Relaxed structures from a DFT study of Y in place of Al at the 180° domain wall on (10-10) in wurtzite AlN

They can include metastable forms and reference structures, such as a clean host or a free molecule. Learned potentials proposed many of the starting structures, and made any amorphous part.

The defect with the wall at one place (Al107N108Y), relaxed in r2SCAN+rVV10:
216
Lattice="9.6921 0 0 0 9.6836 0 0.0002 1.6141 25.2301" pbc="T T T"
N 2.706 2.331 0.965
Al 4.64 2.331 0.972
N 7.55 2.331 0.964
Al 9.485 2.331 0.969
N 2.706 5.561 0.965
Al 4.64 5.56 0.972
N 7.55 5.56 0.964
Al 9.485 5.561 0.969
N 2.705 8.787 0.967
Al 4.64 8.787 0.974
N 7.55 8.787 0.966
Al 9.485 8.787 0.972
N 0.296 0.718 1.878
Al 2.197 0.718 1.871
N 5.142 0.718 1.882
Al 7.043 0.718 1.871
N 0.297 3.946 1.872
Al 2.198 3.946 1.867
N 5.142 3.946 1.879
Al 7.042 3.946 1.868
N 0.296 7.173 1.878
Al 2.197 7.173 1.871
N 5.142 7.173 1.883
Al 7.043 7.173 1.871
N 2.714 0.718 3.738
Al 4.617 0.718 3.743
N 7.56 0.718 3.738
Al 9.464 0.719 3.738
N 2.716 3.946 3.731
Al 4.618 3.946 3.739
N 7.559 3.946 3.733
Al 9.462 3.946 3.728
N 2.714 7.173 3.738
Al 4.618 7.173 3.744
N 7.56 7.173 3.738
Al 9.464 7.172 3.738
N 0.291 2.339 4.652
Al 2.198 2.336 4.659
N 5.137 2.333 4.665
Al 7.041 2.334 4.661
N 0.291 5.552 4.652
Al 2.198 5.556 4.659
N 5.137 5.558 4.665
Al 7.041 5.557 4.662
N 0.291 8.787 4.655
Al 2.197 8.787 4.662
N 5.136 8.787 4.668
Al 7.043 8.788 4.664
N 2.717 2.34 6.519
Al 4.62 2.336 6.526
N 7.554 2.337 6.524
Al 9.46 2.346 6.506
Al 9.46 5.546 6.506
N 2.717 5.552 6.519
Al 4.62 5.555 6.526
N 7.554 5.554 6.524
N 2.709 8.787 6.528
Al 4.616 8.787 6.529
N 7.561 8.787 6.526
Al 9.468 8.787 6.513
N 0.287 0.744 7.404
Al 2.192 0.731 7.44
Al 7.039 0.72 7.448
N 0.287 7.147 7.404
Al 2.192 7.161 7.44
Al 7.039 7.172 7.448
N 5.137 0.721 7.452
N 0.288 3.946 7.458
Al 2.195 3.946 7.457
N 5.135 3.946 7.466
Al 7.04 3.946 7.462
N 5.137 7.171 7.452
Al 9.462 0.731 9.248
Al 9.462 7.16 9.248
Al 4.618 0.739 9.313
N 7.546 0.715 9.319
N 2.727 0.75 9.299
N 2.705 3.946 9.324
Al 4.615 3.946 9.329
N 7.563 3.946 9.328
Al 9.467 3.946 9.329
N 2.727 7.141 9.299
Al 4.618 7.153 9.313
N 7.546 7.176 9.319
N 0.365 8.787 9.969
Al 2.24 8.787 10.156
N 5.072 8.787 10.247
Al 6.979 8.788 10.24
N 0.278 2.32 10.269
Al 2.188 2.335 10.258
N 5.142 2.337 10.264
Al 7.044 2.332 10.256
N 0.278 5.572 10.269
Al 2.188 5.556 10.258
N 5.142 5.554 10.264
Al 7.044 5.559 10.256
N 7.544 2.324 12.132
N 2.732 2.363 12.115
Al 4.617 2.356 12.132
N 2.732 5.528 12.115
Al 4.617 5.536 12.132
N 7.544 5.567 12.132
N 2.616 8.787 12.129
Al 4.582 8.787 12.137
N 7.371 8.787 12.128
Y 9.616 8.787 12.139
Al 9.455 2.374 12.167
Al 9.455 5.517 12.167
Al 2.199 3.946 13.05
N 0.266 3.946 13.068
N 5.136 3.946 13.067
Al 7.06 3.946 13.055
Al 2.281 7.097 13.108
N 5.038 7.161 13.077
Al 6.975 7.163 13.053
N 5.038 10.414 13.077
Al 6.975 10.412 13.053
Al 2.281 10.478 13.108
N 0.369 0.952 13.206
N 0.369 6.939 13.206
Al 0.372 3.946 15.01
N 2.31 3.946 14.994
Al 5.239 3.946 15.005
N 7.173 3.946 14.99
N 2.371 7.17 15.048
Al 5.193 7.168 15.023
N 7.132 7.169 14.982
N 2.371 10.406 15.048
Al 5.193 10.407 15.023
N 7.132 10.406 14.982
Al 0.434 7.124 15.066
Al 0.433 10.451 15.066
N 4.732 2.348 15.932
Al 7.667 2.329 15.907
Al 2.836 2.351 15.934
Al 2.836 5.541 15.934
N 4.732 5.543 15.932
Al 7.667 5.563 15.907
Al 2.844 8.787 15.945
N 4.736 8.788 15.938
Al 7.667 8.787 15.885
N 9.582 8.787 15.906
N 9.569 2.349 15.963
N 9.569 5.542 15.963
Al 0.403 2.342 17.808
N 2.309 2.339 17.796
Al 5.254 2.335 17.793
N 7.153 2.332 17.78
Al 0.403 5.55 17.808
N 2.309 5.553 17.796
Al 5.254 5.556 17.793
N 7.153 5.559 17.78
Al 0.399 8.788 17.788
N 2.304 8.788 17.796
Al 5.262 8.788 17.791
N 7.165 8.788 17.77
Al 2.829 3.946 18.724
N 4.733 3.946 18.72
Al 7.669 3.946 18.711
N 9.574 3.946 18.734
Al 2.825 7.173 18.715
N 4.733 7.174 18.712
Al 7.673 7.173 18.705
N 9.578 7.173 18.715
Al 2.825 10.403 18.715
N 4.733 10.401 18.712
Al 7.673 10.402 18.705
N 9.578 10.402 18.715
Al 0.401 3.946 20.586
N 2.307 3.946 20.582
Al 5.248 3.946 20.579
N 7.152 3.946 20.574
Al 0.401 7.175 20.577
N 2.307 7.173 20.576
Al 5.248 7.174 20.574
N 7.154 7.174 20.569
Al 0.401 10.401 20.576
N 2.307 10.402 20.575
Al 5.248 10.402 20.574
N 7.154 10.401 20.568
Al 2.827 2.331 21.499
N 4.73 2.331 21.502
Al 7.672 2.331 21.494
N 9.575 2.33 21.504
Al 2.827 5.561 21.499
N 4.73 5.561 21.502
Al 7.672 5.561 21.494
N 9.575 5.562 21.504
Al 2.827 8.788 21.496
N 4.73 8.788 21.499
Al 7.672 8.788 21.493
N 9.576 8.788 21.501
Al 0.401 2.331 23.368
N 2.302 2.331 23.359
Al 5.247 2.331 23.367
N 7.148 2.331 23.356
Al 0.401 5.561 23.368
N 2.302 5.56 23.359
Al 5.247 5.56 23.367
N 7.148 5.56 23.356
Al 0.401 8.788 23.366
N 2.302 8.788 23.357
Al 5.247 8.788 23.366
N 7.148 8.788 23.354
Al 2.805 3.946 24.265
N 4.74 3.946 24.271
Al 7.65 3.946 24.263
N 9.584 3.946 24.27
Al 2.805 7.174 24.265
N 4.74 7.174 24.271
Al 7.65 7.174 24.263
N 9.584 7.175 24.27
Al 2.805 10.401 24.266
N 4.74 10.401 24.273
Al 7.65 10.401 24.264
N 9.585 10.401 24.272

The defect with the wall at one place (Al107N108Y), relaxed in r2SCAN+rVV10:
216
Lattice="9.6921 0 0 0 9.6836 0 0.0002 1.6141 25.2301" pbc="T T T"
N 2.706 2.331 0.965
Al 4.64 2.331 0.972
N 7.551 2.331 0.965
Al 9.486 2.331 0.969
N 2.706 5.561 0.965
Al 4.64 5.56 0.972
N 7.551 5.56 0.965
Al 9.485 5.561 0.97
N 2.706 8.787 0.967
Al 4.64 8.787 0.974
N 7.551 8.787 0.967
Al 9.485 8.787 0.972
N 0.297 0.718 1.878
Al 2.198 0.718 1.871
N 5.143 0.718 1.882
Al 7.044 0.718 1.872
N 0.298 3.946 1.872
Al 2.199 3.946 1.867
N 5.143 3.946 1.878
Al 7.043 3.946 1.868
N 0.297 7.173 1.879
Al 2.198 7.173 1.871
N 5.143 7.173 1.882
Al 7.044 7.173 1.872
N 2.716 0.719 3.738
Al 4.619 0.718 3.743
N 7.562 0.719 3.739
Al 9.466 0.72 3.738
N 2.718 3.946 3.731
Al 4.62 3.946 3.739
N 7.561 3.946 3.733
Al 9.464 3.946 3.728
N 2.716 7.173 3.738
Al 4.619 7.173 3.744
N 7.562 7.173 3.739
Al 9.466 7.172 3.739
N 0.293 2.339 4.652
Al 2.2 2.336 4.659
N 5.139 2.333 4.665
Al 7.043 2.334 4.662
N 0.293 5.552 4.652
Al 2.2 5.556 4.66
N 5.139 5.558 4.665
Al 7.043 5.557 4.662
N 0.294 8.787 4.655
Al 2.199 8.787 4.662
N 5.139 8.787 4.668
Al 7.045 8.787 4.665
N 2.72 2.34 6.519
Al 4.623 2.336 6.526
N 7.558 2.338 6.525
Al 9.463 2.346 6.506
Al 9.463 5.545 6.506
N 2.72 5.551 6.519
Al 4.623 5.555 6.526
N 7.558 5.554 6.525
N 2.713 8.787 6.529
Al 4.619 8.787 6.529
N 7.564 8.787 6.527
Al 9.471 8.787 6.513
N 0.291 0.745 7.404
Al 2.196 0.731 7.441
N 0.291 7.147 7.404
Al 2.196 7.161 7.441
N 5.141 0.721 7.452
Al 7.043 0.72 7.45
N 0.292 3.946 7.46
Al 2.199 3.946 7.458
N 5.138 3.946 7.467
Al 7.044 3.946 7.465
N 5.141 7.171 7.452
Al 7.043 7.172 7.45
Al 9.465 0.732 9.247
Al 9.465 7.16 9.247
Al 4.623 0.739 9.312
N 7.55 0.715 9.321
N 2.732 0.751 9.299
N 2.709 3.946 9.326
Al 4.619 3.946 9.33
N 7.567 3.946 9.33
Al 9.47 3.946 9.33
N 2.732 7.14 9.299
Al 4.623 7.152 9.312
N 7.55 7.176 9.321
N 0.373 8.787 9.963
Al 2.249 8.787 10.158
N 5.075 8.787 10.246
Al 6.983 8.787 10.246
N 0.283 2.32 10.272
Al 2.195 2.335 10.262
N 5.146 2.337 10.264
Al 7.051 2.332 10.264
N 0.283 5.572 10.272
Al 2.195 5.557 10.262
N 5.146 5.555 10.264
Al 7.051 5.559 10.264
N 7.547 2.328 12.139
N 2.732 2.359 12.12
Al 4.624 2.35 12.129
N 2.733 5.532 12.119
Al 4.624 5.541 12.129
N 7.547 5.563 12.139
N 2.616 8.787 12.131
Al 4.595 8.787 12.136
N 7.377 8.787 12.131
Y 9.621 8.788 12.125
Al 9.462 2.377 12.166
Al 9.462 5.515 12.166
N 0.287 3.946 13.087
Al 2.189 3.946 13.068
N 5.141 3.946 13.081
Al 7.038 3.946 13.076
Al 2.247 7.095 13.12
N 5.074 7.161 13.085
Al 6.979 7.164 13.076
N 5.074 10.414 13.085
Al 6.979 10.411 13.076
Al 2.247 10.48 13.12
N 0.371 0.95 13.226
N 0.371 6.942 13.226
N 2.71 3.946 14.942
N 7.566 3.946 14.939
N 7.553 7.167 14.936
N 7.553 10.408 14.936
Al 4.615 3.946 14.952
Al 9.47 3.946 14.968
Al 9.463 7.121 15.004
N 2.733 7.167 14.983
Al 4.621 7.169 14.977
N 2.733 10.408 14.983
Al 4.621 10.406 14.977
Al 9.463 10.454 15.004
Al 2.208 2.34 15.88
N 5.129 2.34 15.869
Al 7.059 2.34 15.861
N 0.273 2.358 15.923
N 0.273 5.534 15.923
Al 2.208 5.552 15.88
N 5.129 5.551 15.869
Al 7.059 5.552 15.861
N 0.269 8.788 15.863
Al 2.209 8.788 15.866
N 5.139 8.787 15.866
Al 7.071 8.788 15.854
Al 0.384 2.342 17.832
N 2.321 2.336 17.811
Al 5.226 2.334 17.804
N 7.16 2.333 17.795
Al 0.384 5.55 17.832
N 2.321 5.556 17.811
Al 5.227 5.558 17.804
N 7.16 5.558 17.795
Al 0.376 8.788 17.807
N 2.309 8.788 17.797
Al 5.235 8.788 17.8
N 7.169 8.788 17.791
Al 2.829 3.946 18.716
N 4.728 3.946 18.718
Al 7.667 3.946 18.708
N 9.567 3.946 18.741
Al 2.824 7.176 18.704
N 4.726 7.176 18.71
Al 7.67 7.172 18.702
N 9.57 7.173 18.72
Al 2.824 10.4 18.704
N 4.726 10.399 18.71
Al 7.67 10.403 18.702
N 9.57 10.402 18.72
Al 0.401 3.946 20.592
N 2.306 3.946 20.58
Al 5.247 3.946 20.581
N 7.149 3.946 20.575
Al 0.401 7.175 20.581
N 2.306 7.175 20.572
Al 5.247 7.174 20.576
N 7.15 7.174 20.569
Al 0.401 10.4 20.581
N 2.306 10.401 20.572
Al 5.247 10.401 20.576
N 7.15 10.402 20.569
Al 2.825 2.33 21.496
N 4.728 2.33 21.5
Al 7.669 2.331 21.494
N 9.574 2.329 21.505
Al 2.825 5.561 21.496
N 4.728 5.561 21.5
Al 7.669 5.561 21.494
N 9.574 5.562 21.505
Al 2.825 8.788 21.494
N 4.728 8.788 21.498
Al 7.669 8.788 21.492
N 9.573 8.788 21.502
Al 0.4 2.33 23.369
N 2.301 2.331 23.358
Al 5.246 2.331 23.366
N 7.146 2.331 23.356
Al 0.4 5.561 23.369
N 2.301 5.561 23.358
Al 5.246 5.56 23.366
N 7.146 5.56 23.356
Al 0.4 8.788 23.367
N 2.301 8.788 23.356
Al 5.246 8.788 23.366
N 7.147 8.788 23.355
Al 2.805 3.946 24.264
N 4.739 3.946 24.27
Al 7.649 3.946 24.263
N 9.584 3.946 24.27
Al 2.805 7.175 24.264
N 4.739 7.174 24.271
Al 7.649 7.174 24.263
N 9.584 7.175 24.271
Al 2.805 10.401 24.265
N 4.739 10.401 24.272
Al 7.65 10.401 24.265
N 9.584 10.401 24.273
